Relaxed structures from a DFT study of an O vacancy near the interface of orthorhombic Hf0.5Zr0.5O2(100) on amorphous SiO2

They can include metastable forms and reference structures, such as a clean host or a free molecule. Learned potentials proposed many of the starting structures, and made any amorphous part.

A periodic cell (Hf25O173Si37Zr25, charge +1, net moment 1 μB), relaxed in r2SCAN:
260
Lattice="11.3069 0 0 0.0483 11.343 0 0 0 25.8547" pbc="T T T"
O 6.748 1.049 0.1
O 11.141 10.265 0.059
O 2.865 5.989 0.163
O 4.95 7.627 0.219
O 7.266 8.836 0.219
O 0.365 6.784 0.279
O 9.301 1.906 0.352
O 4.892 4.119 0.361
O 2.404 10.892 0.356
Zr 9.113 4.122 0.946
Zr 2.402 1.819 0.982
Hf 1.094 4.977 0.969
Hf 3.558 9.308 1.065
Zr 11.288 8.59 1.204
Hf 5.914 2.775 1.324
Zr 4.646 5.819 1.302
Zr 6.833 10.691 1.254
Hf 8.225 7.393 1.381
Hf 10.448 0.608 1.464
O 8.786 10.741 1.742
O 4.253 1.598 1.753
O 10.916 3.697 1.828
O 6.598 6.19 1.835
O 1.868 8.437 1.852
O 7.676 3.324 2.408
O 2.021 3.402 2.439
O 5.307 10.086 2.375
O 0.931 1.085 2.465
O 3.18 5.582 2.648
O 8.893 5.61 2.568
O 4.157 7.914 2.649
O 9.895 7.925 2.551
O 6.483 1.023 2.712
O 11.028 10.229 2.697
O 0.685 6.138 2.905
O 7.471 8.68 2.936
O 5.274 4.048 2.961
O 3.004 10.732 3
O 9.784 1.625 3.125
Zr 4.599 0.515 3.609
Zr 0.253 2.86 3.629
Zr 7.057 5.122 3.641
Zr 2.422 7.333 3.618
Zr 9.256 9.697 3.727
Hf 7.937 1.821 4.013
Hf 3.425 4.082 4.015
Hf 10.297 6.306 4.012
Hf 5.648 8.595 3.95
Hf 1.255 10.885 3.986
O 3.49 1.992 4.437
O 5.815 6.536 4.446
O 10.327 4.25 4.507
O 1.242 8.798 4.483
O 8.081 11.11 4.511
O 0.502 1.288 5.034
O 7.286 3.564 5.046
O 9.566 8.095 5.049
O 5.06 10.344 5.013
O 2.748 5.821 5.115
O 1.675 3.563 5.226
O 8.463 5.837 5.209
O 6.171 1.305 5.315
O 3.939 8.09 5.254
O 10.71 10.389 5.273
O 4.684 4.262 5.698
O 0.185 6.531 5.702
O 6.964 8.821 5.653
O 2.474 11.09 5.705
O 9.156 2.025 5.753
Zr 2.303 1.811 6.288
Zr 9.1 4.092 6.3
Zr 4.569 6.356 6.28
Zr 0.071 8.64 6.273
Zr 6.847 10.902 6.283
Hf 10.361 0.645 6.611
Hf 8.118 7.438 6.587
Hf 3.649 9.689 6.609
Hf 5.854 2.889 6.658
Hf 1.361 5.147 6.657
O 6.424 6.246 7.095
O 1.925 8.57 7.119
O 4.135 1.749 7.171
O 10.945 3.99 7.156
O 8.676 10.845 7.16
O 0.824 1.143 7.605
O 9.886 7.971 7.636
O 5.399 10.249 7.649
O 7.617 3.45 7.715
O 3.143 5.671 7.694
O 8.773 5.706 7.838
O 11.034 10.233 7.83
O 1.988 3.409 7.932
O 4.275 7.997 7.864
O 6.524 1.176 7.971
O 0.747 6.288 8.334
O 7.505 8.58 8.316
O 9.76 1.77 8.417
O 5.23 3.971 8.411
O 3.058 10.832 8.371
Zr 6.932 5.243 8.911
Zr 2.502 7.456 8.882
Zr 9.207 9.764 8.887
Zr 4.741 0.661 8.963
Zr 0.17 2.909 8.955
Hf 1.213 10.854 9.148
Hf 10.203 6.448 9.176
Hf 7.926 1.951 9.347
Hf 3.414 4.071 9.345
Hf 5.698 8.729 9.29
O 5.685 6.634 9.681
O 1.21 8.798 9.65
O 10.298 4.386 9.811
O 3.518 1.995 9.978
O 8.269 11.302 9.959
O 0.612 1.237 10.125
O 9.598 8.184 10.231
O 5.162 10.489 10.249
O 2.719 5.857 10.262
O 7.29 3.73 10.41
O 8.4 6.01 10.401
O 10.703 10.413 10.364
O 6.179 1.482 10.634
O 1.588 3.58 10.621
O 3.883 8.238 10.563
O 7.021 8.979 10.94
O 4.646 4.327 11.047
O 11.307 6.583 11.011
O 9.165 2.242 11.137
O 2.262 10.868 11.137
Zr 0.13 8.702 11.441
Zr 2.176 1.591 11.515
Zr 9.037 4.314 11.493
Zr 4.452 6.438 11.458
Hf 10.011 0.46 11.669
Zr 6.743 10.991 11.686
Hf 8.237 7.594 11.837
Hf 1.228 5.309 11.858
Hf 5.901 3.076 12.099
O 6.383 6.42 12.163
O 1.811 8.271 12.325
Hf 3.338 9.536 12.338
O 10.861 4.04 12.519
O 0.275 1.532 12.638
O 8.476 11.152 12.587
O 2.989 5.879 12.846
O 9.895 8.226 12.884
O 10.987 10.38 12.946
O 3.475 1.066 12.971
O 8.78 5.849 13.003
O 5.15 10.43 13.095
O 6.085 1.309 13.157
O 1.902 3.36 13.249
O 7.448 3.842 13.211
O 4.613 7.788 13.209
Si 0.293 2.934 13.419
O 7.291 8.339 13.531
O 4.562 3.513 13.584
Si 6.109 7.287 13.579
Si 4.784 0.547 13.785
O 0.779 5.916 13.785
Si 10.327 9.336 14.006
Si 7.802 5.178 14.134
O 2.686 9.928 14.213
Si 2.252 6.209 14.336
Si 3.175 3.614 14.356
O 6.502 6.071 14.628
O 11.09 2.772 14.896
O 0.274 8.805 14.866
O 9.168 9.635 15.101
O 2.893 4.974 15.178
O 2.491 7.518 15.239
Si 1.845 9.012 15.228
O 4.717 0.688 15.417
O 2.872 2.449 15.44
O 8.677 4.929 15.472
O 0.336 0.356 15.994
Si 11.124 1.865 16.225
Si 4.064 1.87 16.343
O 9.496 7.329 16.384
O 5.128 3.084 16.62
Si 9.187 8.913 16.557
O 9.58 1.72 16.677
Si 9.386 5.745 16.682
O 1.721 9.634 16.761
O 10.807 5.056 17.034
Si 0.437 10.549 17.157
O 0.648 2.722 17.326
O 7.746 9.043 17.354
O 10.373 9.674 17.382
O 7.546 3.009 17.598
O 3.469 1.48 17.81
Si 6.036 3.414 17.914
Si 8.857 2.207 18.024
Si 11.204 3.916 18.123
O 8.58 5.534 18.055
O 6.05 4.984 18.365
O 0.489 0.095 18.533
O 8.39 0.91 18.848
O 9.904 3.182 18.816
Si 7.103 8.791 18.819
O 5.504 2.428 19.103
Si 7.358 5.701 19.056
O 5.458 8.855 19.105
O 0.857 4.575 19.226
Si 4.058 1.731 19.305
O 7.341 7.29 19.339
O 1.805 7.048 19.827
O 7.708 9.892 19.828
O 4.115 0.224 19.897
O 0.752 9.439 19.991
Si 0.215 10.955 20.036
Si 8.461 11.284 20.124
Si 1.398 5.547 20.368
O 3.291 2.568 20.473
O 7.588 4.997 20.49
O 9.992 10.954 20.488
Si 4.94 8.657 20.616
Si 1.684 8.386 20.699
O 3.245 9.157 20.728
O 2.763 5.027 21.005
O 0.969 0.479 21.131
O 5.203 4.194 21.226
Si 3.964 10.77 21.247
O 7.717 0.711 21.367
O 5.168 7.298 21.386
Si 3.674 3.807 21.489
O 0.291 5.727 21.539
O 5.311 9.947 21.555
Si 6.685 4.527 21.748
O 1.104 8.108 22.171
Si 8.318 1.911 22.304
O 3.166 0.155 22.413
O 7.345 3.203 22.366
Si 1.603 0.648 22.602
Si 0.489 6.71 22.822
O 6.547 5.694 22.869
Si 5.492 6.909 22.967
O 1.461 2.153 23.131
O 3.494 3.601 23.085
O 4.115 6.566 23.689
O 10.425 6.777 23.654
O 6.152 8.179 23.731
O 1.074 10.945 23.685
O 8.319 1.338 23.826
O 1.653 6.229 23.802
Si 2.565 2.828 24.174
Si 2.845 6.924 24.68
O 3.3 1.657 24.972
O 2.702 8.467 25.113
Si 5.873 8.663 25.247
Si 7.968 1.893 25.283
Si 10.207 6.439 25.258
Si 1.079 11.1 25.288
O 1.907 3.568 25.5
O 10.702 4.795 25.511
O 7.455 3.396 25.596
O 5.196 10.088 25.607
O 0.562 1.234 25.795
O 8.65 5.895 25.789
O 9.694 7.979 25.846

A periodic cell (Hf25O173Si37Zr25, charge +1, net moment 1 μB), relaxed in r2SCAN:
260
Lattice="11.3069 0 0 0.0483 11.343 0 0 0 25.8547" pbc="T T T"
O 9.695 7.962 -0.003
O 11.144 10.25 0.062
O 6.727 1.039 0.164
O 2.871 5.976 0.161
O 4.956 7.609 0.221
O 7.272 8.821 0.225
O 9.307 1.868 0.305
O 0.37 6.772 0.281
O 4.886 4.101 0.378
O 2.409 10.876 0.357
Zr 9.112 4.106 0.94
Zr 2.4 1.808 0.989
Hf 1.097 4.966 0.976
Hf 3.557 9.29 1.065
Zr 11.287 8.575 1.209
Zr 4.644 5.806 1.31
Zr 6.83 10.662 1.282
Hf 5.903 2.759 1.351
Hf 8.226 7.375 1.385
Hf 10.446 0.594 1.465
O 4.242 1.586 1.776
O 10.913 3.673 1.824
O 6.599 6.175 1.842
O 8.787 10.731 1.752
O 1.868 8.42 1.853
O 7.677 3.305 2.417
O 2.014 3.387 2.449
O 5.294 10.067 2.388
O 0.928 1.07 2.471
O 3.169 5.564 2.647
O 8.895 5.592 2.567
O 9.89 7.911 2.557
O 6.47 1.003 2.744
O 4.157 7.891 2.65
O 11.027 10.214 2.699
O 0.68 6.123 2.907
O 7.465 8.677 2.933
O 5.271 4.038 2.977
O 2.997 10.714 3.009
O 9.777 1.611 3.121
Zr 4.587 0.497 3.625
Zr 0.247 2.844 3.633
Zr 7.058 5.105 3.647
Zr 2.421 7.319 3.621
Zr 9.256 9.685 3.732
Hf 7.933 1.804 4.023
Hf 3.419 4.069 4.023
Hf 10.295 6.292 4.017
Hf 5.644 8.578 3.958
Hf 1.25 10.871 3.992
O 3.487 1.981 4.45
O 10.322 4.235 4.51
O 5.815 6.521 4.452
O 1.237 8.782 4.485
O 8.083 11.095 4.522
O 0.499 1.274 5.039
O 5.059 10.327 5.023
O 7.283 3.55 5.054
O 2.746 5.808 5.118
O 9.564 8.081 5.053
O 1.67 3.55 5.233
O 8.461 5.823 5.211
O 6.171 1.289 5.333
O 3.936 8.075 5.257
O 10.709 10.374 5.277
O 4.678 4.248 5.708
O 0.182 6.515 5.706
O 6.963 8.805 5.655
O 2.475 11.077 5.71
O 9.157 2.011 5.758
Zr 2.301 1.799 6.296
Zr 9.098 4.078 6.305
Zr 4.568 6.341 6.285
Zr 0.07 8.625 6.278
Zr 6.846 10.885 6.292
Hf 10.36 0.631 6.618
Hf 8.116 7.424 6.591
Hf 3.647 9.675 6.615
Hf 5.851 2.876 6.667
Hf 1.359 5.133 6.662
O 6.423 6.231 7.1
O 1.924 8.554 7.122
O 4.132 1.736 7.181
O 10.944 3.976 7.161
O 8.676 10.833 7.166
O 0.823 1.129 7.612
O 9.884 7.956 7.639
O 7.616 3.435 7.721
O 3.141 5.658 7.698
O 5.397 10.234 7.658
O 8.773 5.692 7.841
O 11.034 10.218 7.834
O 1.986 3.395 7.939
O 4.274 7.982 7.868
O 6.521 1.162 7.982
O 0.746 6.275 8.338
O 7.503 8.567 8.319
O 9.759 1.756 8.422
O 5.228 3.958 8.42
O 3.057 10.817 8.376
Zr 6.931 5.229 8.917
Zr 2.502 7.441 8.887
Zr 9.206 9.751 8.892
Zr 4.739 0.647 8.972
Zr 0.169 2.896 8.961
Hf 10.202 6.435 9.179
Hf 1.211 10.841 9.152
Hf 5.697 8.716 9.296
Hf 7.925 1.937 9.354
Hf 3.413 4.056 9.353
O 5.685 6.62 9.687
O 1.211 8.784 9.653
O 10.297 4.373 9.814
O 3.517 1.982 9.986
O 8.269 11.289 9.963
O 0.61 1.223 10.133
O 9.599 8.169 10.233
O 2.719 5.843 10.268
O 5.16 10.475 10.258
O 7.289 3.717 10.415
O 8.4 5.997 10.403
O 10.703 10.399 10.366
O 6.18 1.469 10.644
O 1.587 3.566 10.627
O 3.884 8.224 10.568
O 7.023 8.966 10.943
O 11.307 6.569 11.014
O 9.167 2.229 11.14
O 4.646 4.314 11.055
O 2.261 10.855 11.142
Zr 0.133 8.688 11.442
Zr 2.175 1.577 11.522
Zr 9.038 4.301 11.496
Zr 4.452 6.424 11.465
Hf 10.015 0.448 11.671
Zr 6.745 10.977 11.694
Hf 8.239 7.581 11.839
Hf 1.229 5.298 11.865
Hf 5.901 3.063 12.107
O 6.384 6.408 12.168
O 1.812 8.256 12.328
Hf 3.338 9.523 12.343
O 10.861 4.028 12.522
O 0.274 1.521 12.645
O 8.48 11.14 12.589
O 2.99 5.867 12.854
O 9.897 8.217 12.884
O 10.996 10.368 12.943
O 3.475 1.05 12.976
O 8.782 5.838 13.001
O 5.152 10.415 13.1
O 6.085 1.295 13.166
O 7.451 3.831 13.214
O 4.614 7.774 13.216
O 1.903 3.347 13.256
Si 0.293 2.923 13.424
O 7.293 8.328 13.534
O 4.561 3.5 13.591
Si 6.112 7.275 13.584
Si 4.784 0.531 13.792
O 0.778 5.904 13.791
Si 10.332 9.329 14.002
Si 7.807 5.168 14.135
O 2.686 9.913 14.218
Si 2.252 6.197 14.344
Si 3.175 3.6 14.363
O 6.508 6.059 14.632
O 11.089 2.767 14.901
O 0.273 8.794 14.867
O 9.172 9.64 15.09
O 2.892 4.96 15.185
O 2.489 7.506 15.247
Si 1.843 9.001 15.235
O 4.712 0.667 15.423
O 2.873 2.435 15.447
O 8.693 4.921 15.464
O 0.342 0.356 16.003
Si 11.13 1.865 16.234
Si 4.064 1.851 16.349
O 9.487 7.333 16.376
Si 9.181 8.919 16.545
O 5.135 3.058 16.62
O 9.589 1.721 16.693
Si 9.393 5.748 16.673
O 1.714 9.625 16.766
O 10.819 5.07 17.033
Si 0.433 10.545 17.164
O 0.657 2.73 17.327
O 7.729 9.06 17.32
O 10.364 9.675 17.379
O 7.552 3.002 17.611
O 3.47 1.468 17.819
Si 6.038 3.401 17.914
Si 8.871 2.216 18.042
O 8.577 5.525 18.036
Si 11.216 3.929 18.122
O 6.042 4.976 18.347
O 0.484 0.089 18.541
O 9.918 3.201 18.819
Si 7.104 8.803 18.792
O 8.415 0.922 18.874
Si 7.348 5.706 19.024
O 5.504 2.423 19.11
O 5.465 8.886 19.11
O 0.877 4.587 19.22
Si 4.057 1.727 19.314
O 7.323 7.295 19.284
O 1.827 7.054 19.837
O 7.758 9.872 19.799
O 4.122 0.224 19.915
O 0.766 9.441 20.006
Si 0.225 10.957 20.051
Si 8.482 11.273 20.128
Si 1.411 5.552 20.37
O 3.289 2.567 20.479
O 7.579 5.037 20.47
O 10.008 10.963 20.52
Si 4.958 8.665 20.622
Si 1.699 8.388 20.713
O 3.262 9.159 20.746
O 2.77 5.026 21.016
O 0.991 0.483 21.134
O 5.209 4.181 21.23
O 7.687 0.646 21.349
Si 3.977 10.772 21.267
O 5.193 7.302 21.384
Si 3.677 3.803 21.497
O 0.297 5.731 21.534
O 5.329 9.951 21.569
Si 6.698 4.53 21.722
O 1.116 8.106 22.183
O 7.431 3.202 22.255
O 3.174 0.147 22.435
Si 7.191 1.62 22.523
Si 1.61 0.643 22.612
Si 0.497 6.704 22.825
O 6.557 5.678 22.865
Si 5.505 6.898 22.965
O 1.471 2.146 23.144
O 3.503 3.596 23.094
O 4.125 6.558 23.682
O 10.434 6.768 23.659
O 6.165 8.166 23.737
O 1.075 10.937 23.689
O 8.138 1.305 23.818
O 1.662 6.216 23.801
Si 2.575 2.821 24.184
Si 2.854 6.909 24.677
O 3.313 1.653 24.986
O 2.712 8.452 25.113
Si 7.937 1.866 25.305
Si 10.211 6.426 25.261
Si 5.88 8.647 25.252
Si 1.082 11.086 25.292
O 1.909 3.558 25.509
O 10.704 4.784 25.518
O 7.44 3.375 25.617
O 5.203 10.072 25.615
O 0.568 1.22 25.802
O 8.651 5.879 25.788

A periodic cell (Hf25O173Si37Zr25, charge +1, net moment 1 μB), relaxed in r2SCAN:
260
Lattice="11.3069 0 0 0.0483 11.343 0 0 0 25.8547" pbc="T T T"
O 9.698 7.988 0
O 11.205 10.257 0.03
O 6.77 1.052 0.092
O 2.88 6.006 0.169
O 4.958 7.64 0.216
O 7.273 8.838 0.218
O 9.325 1.91 0.335
O 0.364 6.789 0.297
O 4.891 4.117 0.375
O 2.467 10.924 0.379
Zr 2.421 1.846 0.97
Zr 9.124 4.13 0.965
Hf 1.1 4.997 0.987
Hf 3.576 9.303 1.076
Zr 11.303 8.598 1.201
Hf 5.927 2.781 1.335
Zr 4.654 5.829 1.302
Zr 6.85 10.696 1.254
Hf 10.473 0.61 1.45
Hf 8.232 7.403 1.392
O 4.267 1.595 1.742
O 8.811 10.739 1.726
O 10.929 3.704 1.843
O 6.604 6.198 1.849
O 1.88 8.446 1.867
O 7.691 3.325 2.422
O 2.038 3.408 2.444
O 5.325 10.086 2.377
O 0.953 1.091 2.454
O 8.9 5.617 2.583
O 9.911 7.929 2.558
O 6.498 1.025 2.712
O 3.196 5.585 2.656
O 4.174 7.913 2.655
O 11.047 10.236 2.689
O 0.7 6.141 2.921
O 7.487 8.69 2.944
O 5.289 4.042 2.973
O 3.024 10.724 3.019
O 9.8 1.619 3.115
Zr 4.613 0.514 3.61
Zr 0.268 2.858 3.633
Zr 2.437 7.336 3.628
Zr 7.066 5.123 3.653
Zr 9.277 9.701 3.727
Hf 7.955 1.82 4.018
Hf 3.439 4.083 4.022
Hf 10.309 6.309 4.023
Hf 5.662 8.597 3.958
Hf 1.271 10.885 3.987
O 3.505 1.99 4.439
O 10.341 4.249 4.516
O 5.828 6.539 4.459
O 1.252 8.8 4.492
O 8.095 11.108 4.513
O 0.518 1.285 5.031
O 5.075 10.346 5.018
O 7.302 3.564 5.056
O 2.761 5.821 5.124
O 9.577 8.098 5.056
O 1.69 3.561 5.234
O 8.477 5.837 5.221
O 6.189 1.305 5.321
O 3.95 8.091 5.26
O 10.723 10.389 5.274
O 4.698 4.261 5.707
O 0.196 6.53 5.714
O 6.973 8.819 5.663
O 2.486 11.087 5.713
O 9.173 2.023 5.755
Zr 2.316 1.807 6.294
Zr 9.113 4.091 6.308
Zr 4.58 6.356 6.29
Zr 0.083 8.639 6.28
Zr 6.86 10.9 6.289
Hf 10.373 0.641 6.616
Hf 8.129 7.436 6.597
Hf 3.66 9.688 6.617
Hf 5.867 2.887 6.665
Hf 1.372 5.143 6.667
O 6.436 6.242 7.107
O 1.936 8.569 7.131
O 4.149 1.745 7.178
O 10.958 3.984 7.166
O 8.688 10.84 7.168
O 0.834 1.139 7.603
O 9.898 7.966 7.646
O 7.63 3.445 7.726
O 3.154 5.667 7.702
O 5.412 10.245 7.656
O 8.785 5.702 7.85
O 11.045 10.228 7.835
O 2.001 3.403 7.945
O 4.286 7.993 7.871
O 6.539 1.17 7.979
O 0.757 6.279 8.346
O 7.517 8.575 8.328
O 9.771 1.763 8.426
O 5.241 3.963 8.423
O 3.071 10.829 8.378
Zr 6.943 5.238 8.923
Zr 2.512 7.448 8.893
Zr 9.223 9.755 8.895
Zr 4.754 0.657 8.971
Zr 0.182 2.9 8.963
Hf 10.214 6.442 9.189
Hf 1.226 10.84 9.154
Hf 5.707 8.722 9.299
Hf 7.938 1.946 9.359
Hf 3.427 4.06 9.36
O 5.694 6.626 9.692
O 1.214 8.784 9.661
O 10.31 4.377 9.826
O 3.534 1.986 9.995
O 8.289 11.295 9.977
O 0.638 1.227 10.118
O 9.608 8.177 10.244
O 2.727 5.846 10.273
O 5.17 10.483 10.257
O 7.3 3.724 10.424
O 8.411 6.002 10.413
O 10.717 10.403 10.374
O 6.192 1.477 10.642
O 1.601 3.565 10.641
O 3.893 8.23 10.569
O 11.315 6.571 11.027
O 7.027 8.968 10.952
O 4.66 4.32 11.062
O 2.267 10.851 11.142
O 9.17 2.23 11.15
Zr 2.183 1.571 11.525
Zr 9.044 4.305 11.506
Zr 4.456 6.429 11.469
Zr 0.14 8.692 11.459
Hf 10 0.437 11.678
Zr 6.748 10.981 11.694
Hf 1.231 5.29 11.87
Hf 8.244 7.584 11.851
Hf 5.91 3.07 12.116
O 6.39 6.406 12.175
O 1.826 8.256 12.329
Hf 3.35 9.528 12.349
O 10.862 4.019 12.532
O 0.275 1.505 12.622
O 8.474 11.134 12.608
O 2.999 5.845 12.858
O 9.9 8.212 12.901
O 3.47 1.015 12.991
O 8.789 5.837 13.017
O 10.985 10.363 12.964
O 5.17 10.41 13.112
O 6.088 1.296 13.157
O 7.454 3.834 13.243
O 4.619 7.772 13.216
O 1.886 3.313 13.283
Si 0.275 2.894 13.424
O 7.298 8.322 13.546
O 4.537 3.458 13.59
Si 6.115 7.271 13.591
Si 4.797 0.529 13.795
O 0.786 5.888 13.797
Si 10.336 9.315 14.031
Si 7.818 5.176 14.16
O 2.703 9.896 14.224
Si 2.263 6.165 14.347
Si 3.16 3.559 14.382
O 6.504 6.055 14.641
O 11.017 2.686 14.878
O 0.292 8.769 14.868
O 9.189 9.621 15.137
O 2.887 4.925 15.194
O 2.514 7.476 15.239
Si 1.864 8.967 15.228
O 4.758 0.692 15.429
O 2.857 2.394 15.476
O 8.694 4.964 15.505
O 0.341 0.28 15.989
Si 11.058 1.762 16.198
Si 4.097 1.868 16.349
O 9.52 7.342 16.433
O 5.079 3.167 16.546
O 9.515 1.563 16.642
Si 9.198 8.926 16.61
Si 9.427 5.757 16.722
O 1.756 9.572 16.764
O 10.828 5.01 17.059
Si 0.49 10.496 17.174
O 0.563 2.621 17.304
O 7.519 3.059 17.377
O 7.765 9.095 17.416
O 10.401 9.673 17.422
Si 6.06 3.594 17.753
O 3.627 1.461 17.867
Si 8.732 2.164 17.911
Si 11.12 3.804 18.115
O 8.665 5.57 18.127
O 6.12 5.163 18.17
O 0.646 0.021 18.545
O 9.776 3.099 18.736
O 8.134 0.952 18.786
Si 7.082 8.859 18.881
Si 7.376 5.785 19.03
O 5.557 2.766 19.06
O 5.443 8.948 19.137
Si 4.214 1.936 19.303
O 0.727 4.295 19.329
O 7.346 7.354 19.362
O 1.246 6.881 19.664
O 7.729 9.938 19.898
O 4.68 0.536 20.042
Si 0.229 10.941 20.032
Si 8.37 0.035 20.086
O 0.513 9.367 20.067
O 3.297 2.66 20.426
O 7.502 5.01 20.439
Si 1.186 5.416 20.362
O 3.051 8.704 20.368
O 9.997 11.235 20.365
Si 1.493 8.21 20.55
Si 4.66 8.606 20.521
O 2.682 5.129 20.888
O 1.063 0.386 21.139
O 5.114 4.326 21.248
O 5.162 7.331 21.342
O 7.675 0.777 21.36
Si 4.359 11.226 21.406
Si 3.584 3.934 21.453
O 5 9.828 21.616
Si 6.62 4.6 21.728
O 0.221 5.485 21.664
O 1.059 7.923 22.08
Si 8.268 2.002 22.282
O 7.231 3.243 22.339
O 3.3 0.486 22.403
Si 1.649 0.689 22.599
Si 0.463 6.595 22.834
O 6.54 5.765 22.851
Si 5.468 6.977 22.918
O 3.349 3.693 23.035
O 1.373 2.172 23.134
O 4.099 6.623 23.664
O 10.407 6.748 23.673
O 6.136 8.232 23.712
O 1.266 10.926 23.684
O 8.304 1.415 23.798
O 1.636 6.201 23.848
Si 2.488 2.88 24.154
Si 2.836 6.938 24.678
O 3.28 1.722 24.926
O 2.687 8.477 25.134
Si 5.88 8.675 25.24
Si 7.981 1.914 25.283
Si 10.201 6.443 25.274
Si 1.156 11.095 25.287
O 1.871 3.595 25.505
O 10.7 4.802 25.536
O 7.462 3.409 25.62
O 5.21 10.104 25.608
O 0.597 1.223 25.776
O 8.648 5.901 25.812
